Relaxed structures: P-3m1 Sc2C(0001) on R3m Ga3PO7(11-20)

10 cells of Sc2C(0001) on 3 of Ga3PO7(11-20), with [11-20] along [1-102]; the film is strained by +0.2% and −3.9% in the plane and +0.6% along its normal. The learned potential PET-MAD placed the film on the substrate, for up to three pairs of terminations. DFT then relaxed up to 6 Å on each side of the interface, with the rest of the substrate held and the rest of the film rigid, and the same atoms of each slab alone.

The strained slab of P-3m1 Sc2C(0001) alone (30 C and 60 Sc atoms), relaxed in r2SCAN+rVV10:
90
Lattice="-2.1013 6.041 0 -13.1339 -6.041 0 0 0 26.88" pbc="T T F"
Sc -8.989 -3.736 6.73
Sc -12.246 -3.132 6.73
Sc -6.783 -1.319 6.73
Sc -10.04 -0.716 6.73
Sc -13.297 -0.111 6.73
Sc -1.319 0.493 6.73
Sc -4.576 1.097 6.73
Sc -7.834 1.701 6.73
Sc -2.37 3.513 6.73
Sc -5.627 4.117 6.73
C -12.639 -4.949 7.864
C -7.176 -3.136 7.864
C -10.433 -2.532 7.864
C -13.69 -1.928 7.864
C -4.969 -0.72 7.864
C -8.226 -0.116 7.864
C -11.483 0.488 7.864
C -2.762 1.696 7.864
C -6.02 2.3 7.864
C -3.813 4.717 7.864
Sc -10.816 -4.343 9.193
Sc -8.609 -1.926 9.193
Sc -11.866 -1.322 9.193
Sc -3.146 -0.114 9.193
Sc -6.403 0.49 9.193
Sc -9.66 1.094 9.193
Sc -0.939 2.303 9.193
Sc -4.196 2.907 9.193
Sc -7.453 3.511 9.193
Sc -1.99 5.323 9.193
Sc -12.553 -4.71 12.189
Sc -7.09 -2.898 12.189
Sc -10.347 -2.294 12.189
Sc -13.604 -1.69 12.189
Sc -4.883 -0.481 12.189
Sc -8.14 0.123 12.189
Sc -11.397 0.727 12.189
Sc -2.676 1.935 12.189
Sc -5.934 2.539 12.189
Sc -3.727 4.956 12.189
C -10.734 -4.112 13.441
C -13.992 -3.508 13.441
C -5.271 -2.3 13.441
C -8.528 -1.696 13.441
C -11.785 -1.092 13.441
C -15.042 -0.488 13.441
C -3.064 0.116 13.441
C -6.321 0.72 13.441
C -9.579 1.324 13.441
C -4.115 3.137 13.441
Sc -8.918 -3.515 14.686
Sc -12.175 -2.91 14.686
Sc -6.711 -1.098 14.686
Sc -9.968 -0.494 14.686
Sc -13.225 0.11 14.686
Sc -1.247 0.714 14.686
Sc -4.505 1.318 14.686
Sc -7.762 1.922 14.686
Sc -2.298 3.735 14.686
Sc -5.555 4.339 14.686
Sc -10.616 -3.742 17.658
Sc -13.873 -3.138 17.658
Sc -5.152 -1.93 17.658
Sc -8.41 -1.326 17.658
Sc -11.667 -0.722 17.658
Sc -14.924 -0.117 17.658
Sc -2.946 0.487 17.658
Sc -6.203 1.091 17.658
Sc -9.46 1.695 17.658
Sc -3.997 3.507 17.658
C -8.797 -3.143 18.937
C -12.055 -2.539 18.937
C -3.334 -1.331 18.937
C -6.591 -0.727 18.937
C -9.848 -0.123 18.937
C -13.105 0.481 18.937
C -1.127 1.085 18.937
C -4.384 1.689 18.937
C -7.641 2.294 18.937
C -2.178 4.106 18.937
Sc -12.445 -4.36 20.132
Sc -6.982 -2.548 20.132
Sc -10.239 -1.944 20.132
Sc -13.496 -1.34 20.132
Sc -4.775 -0.132 20.132
Sc -8.032 0.473 20.132
Sc -11.289 1.077 20.132
Sc -2.569 2.285 20.132
Sc -5.826 2.889 20.132
Sc -3.619 5.305 20.132

The interface (30 C, 45 Ga, 105 O, 15 P and 60 Sc atoms), relaxed in r2SCAN+rVV10:
255
Lattice="-2.1013 6.041 0 -13.1339 -6.041 0 0 0 48" pbc="T T F"
O -14.271 -0.883 6.875
O -9.192 -0.883 6.875
O -4.114 -0.883 6.875
O -11.296 -3.358 7.22
O -8.319 2.683 7.22
O -3.241 2.683 7.22
Ga -9.787 -2.437 7.28
Ga -6.81 3.604 7.28
Ga -1.731 3.605 7.28
O -13.408 -2.74 8.469
O -8.33 -2.74 8.469
O -5.353 3.301 8.469
P -12.08 -3.528 8.57
Ga -13.554 -0.499 8.571
Ga -8.475 -0.499 8.571
Ga -3.397 -0.499 8.571
O -11.92 0.133 8.596
O -6.841 0.133 8.596
O -1.763 0.133 8.596
P -9.103 2.513 8.57
P -4.025 2.513 8.57
O -12.513 -4.962 8.697
O -9.536 1.079 8.697
O -4.458 1.079 8.697
O -11.225 -3.065 9.712
O -8.248 2.976 9.712
O -3.169 2.976 9.712
O -14.673 -0.989 10.062
O -9.595 -0.989 10.062
O -4.516 -0.989 10.062
Ga -10.938 0.363 10.086
Ga -5.859 0.363 10.086
Ga -0.781 0.363 10.086
O -13.751 -4.024 11.02
Ga -9.881 -2.57 10.997
O -10.774 2.017 11.02
O -5.696 2.017 11.02
Ga -6.904 3.471 10.997
Ga -1.825 3.471 10.997
O -12.089 -0.51 11.292
O -7.01 -0.51 11.292
O -1.932 -0.51 11.292
Ga -12.589 -3.8 12.521
O -10.968 -2.884 12.521
O -13.658 -1.952 12.521
O -8.58 -1.952 12.521
P -12.962 -0.539 12.521
P -7.884 -0.539 12.521
P -2.805 -0.539 12.521
O -14.093 0.465 12.521
O -9.015 0.465 12.521
O -3.936 0.465 12.521
Ga -9.611 2.241 12.521
Ga -4.533 2.241 12.521
O -7.991 3.157 12.521
O -2.912 3.157 12.521
O -5.603 4.089 12.521
O -12.13 -0.502 13.785
O -7.052 -0.502 13.785
O -1.974 -0.502 13.785
O -13.719 -4.032 14.02
O -10.741 2.01 14.02
O -5.663 2.01 14.02
Ga -9.9 -2.622 14.06
Ga -6.923 3.419 14.06
Ga -1.845 3.419 14.06
Ga -10.951 0.398 14.928
Ga -5.872 0.398 14.928
Ga -0.794 0.398 14.928
O -14.769 -1.011 14.968
O -9.691 -1.011 14.968
O -4.612 -1.011 14.968
O -11.08 -3.523 15.203
O -8.103 2.518 15.203
O -3.024 2.518 15.203
O -12.607 -4.973 16.466
P -11.911 -3.56 16.466
O -13.043 -2.555 16.466
O -7.964 -2.555 16.466
Ga -13.639 -0.78 16.466
Ga -8.561 -0.78 16.466
Ga -3.482 -0.78 16.466
O -12.018 0.136 16.466
O -6.94 0.136 16.466
O -1.862 0.136 16.466
O -9.63 1.068 16.466
O -4.552 1.068 16.466
P -8.934 2.481 16.466
P -3.856 2.481 16.466
O -4.987 3.486 16.466
O -11.08 -3.523 17.73
O -8.103 2.518 17.73
O -3.024 2.518 17.73
O -14.769 -1.011 17.965
O -9.691 -1.011 17.965
O -4.612 -1.011 17.965
Ga -10.951 0.398 18.005
Ga -5.872 0.398 18.005
Ga -0.794 0.398 18.005
O -13.719 -4.032 18.913
Ga -9.9 -2.622 18.873
O -10.741 2.01 18.913
O -5.663 2.01 18.913
Ga -6.923 3.419 18.873
Ga -1.845 3.419 18.873
O -12.13 -0.502 19.148
O -7.052 -0.502 19.148
O -1.974 -0.502 19.148
Ga -12.589 -3.8 20.412
O -10.968 -2.884 20.412
O -13.658 -1.952 20.412
O -8.58 -1.952 20.412
P -12.962 -0.539 20.412
P -7.884 -0.539 20.412
P -2.805 -0.539 20.412
O -14.093 0.465 20.412
O -9.015 0.465 20.412
O -3.936 0.465 20.412
Ga -9.611 2.241 20.412
Ga -4.533 2.241 20.412
O -7.991 3.157 20.412
O -2.912 3.157 20.412
O -5.603 4.089 20.412
O -12.1 -0.52 21.641
O -7.001 -0.537 21.632
O -1.919 -0.542 21.634
O -13.739 -4.016 21.893
O -10.753 2.005 21.878
O -5.655 2.072 21.909
Ga -9.866 -2.589 21.956
Ga -1.843 3.418 21.968
Ga -6.946 3.486 22.032
Ga -5.853 0.432 22.716
Ga -0.684 0.356 22.693
Ga -10.97 0.405 22.795
O -14.721 -1.047 22.86
O -9.705 -0.98 22.879
O -4.571 -0.892 22.908
O -10.981 -3.4 23.219
O -8.043 2.69 23.356
O -2.748 2.875 23.885
O -7.028 0.185 24.103
O -1.855 0.402 24.085
O -8.193 -2.625 24.224
O -12.186 0.079 24.193
O -5.155 3.649 24.192
O -12.573 -4.982 24.282
O -9.667 1.047 24.342
P -11.846 -3.601 24.426
O -13.094 -2.663 24.42
Ga -8.572 -0.788 24.392
Ga -3.394 -0.535 24.442
O -4.586 1.224 24.369
Ga -13.807 -0.833 24.517
P -9.086 2.519 24.456
P -4.084 2.685 24.636
Ga -1.302 1.813 25.254
Ga -6.165 0.453 25.698
O -11.154 -3.595 25.791
Ga -11.233 0.22 25.778
O -8.548 2.715 25.888
O -14.618 -0.988 26.186
O -3.896 2.805 26.171
O -8.48 -0.762 26.272
O -3.1 -0.347 26.305
Sc -6.845 -1.441 27.633
Sc -1.33 0.293 27.604
Sc -4.432 0.93 27.602
Sc -2.279 3.439 27.583
Sc -5.531 4.005 27.557
Sc -12.157 -3.182 27.666
Sc -13.312 -0.258 27.698
Sc -7.869 1.575 27.66
Sc -8.984 -3.824 27.783
Sc -9.948 -0.77 27.801
C -12.602 -5.046 28.833
C -4.913 -0.86 28.848
C -5.974 2.188 28.832
C -3.75 4.564 28.834
C -7.158 -3.226 28.903
C -10.398 -2.627 28.921
C -13.643 -2.031 28.907
C -2.675 1.553 28.853
C -8.168 -0.199 29.043
C -11.447 0.455 29.027
Sc -3.101 -0.269 30.106
Sc -6.307 0.374 30.106
Sc -0.918 2.174 30.098
Sc -4.153 2.753 30.077
Sc -7.385 3.39 30.084
Sc -1.982 5.204 30.129
Sc -10.83 -4.441 30.178
Sc -8.555 -2.034 30.223
Sc -11.858 -1.414 30.178
Sc -9.621 1.01 30.223
Sc -12.545 -5.019 33.174
Sc -7.081 -3.207 33.174
Sc -10.338 -2.602 33.174
Sc -13.596 -1.998 33.174
Sc -4.875 -0.79 33.174
Sc -8.132 -0.186 33.174
Sc -11.389 0.418 33.174
Sc -2.668 1.626 33.174
Sc -5.925 2.23 33.174
Sc -3.719 4.647 33.174
C -10.726 -4.421 34.426
C -8.52 -2.005 34.426
C -11.777 -1.401 34.426
C -3.056 -0.193 34.426
C -6.313 0.411 34.426
C -9.57 1.015 34.426
C -0.849 2.224 34.426
C -4.107 2.828 34.426
C -7.364 3.432 34.426
C -1.9 5.244 34.426
Sc -8.909 -3.823 35.671
Sc -12.167 -3.219 35.671
Sc -6.703 -1.407 35.671
Sc -9.96 -0.803 35.671
Sc -13.217 -0.199 35.671
Sc -1.239 0.405 35.671
Sc -4.496 1.009 35.671
Sc -7.753 1.614 35.671
Sc -2.29 3.426 35.671
Sc -5.547 4.03 35.671
Sc -10.608 -4.051 38.643
Sc -13.865 -3.447 38.643
Sc -5.144 -2.239 38.643
Sc -8.402 -1.634 38.643
Sc -11.659 -1.03 38.643
Sc -14.916 -0.426 38.643
Sc -2.938 0.178 38.643
Sc -6.195 0.782 38.643
Sc -9.452 1.386 38.643
Sc -3.989 3.198 38.643
C -8.789 -3.452 39.922
C -12.046 -2.848 39.922
C -6.583 -1.036 39.922
C -9.84 -0.432 39.922
C -13.097 0.172 39.922
C -1.119 0.777 39.922
C -4.376 1.381 39.922
C -7.633 1.985 39.922
C -2.17 3.797 39.922
C -5.427 4.401 39.922
Sc -12.437 -4.669 41.117
Sc -6.973 -2.857 41.117
Sc -10.23 -2.253 41.117
Sc -13.488 -1.648 41.117
Sc -4.767 -0.44 41.117
Sc -8.024 0.164 41.117
Sc -11.281 0.768 41.117
Sc -2.56 1.976 41.117
Sc -5.818 2.58 41.117
Sc -3.611 4.997 41.117
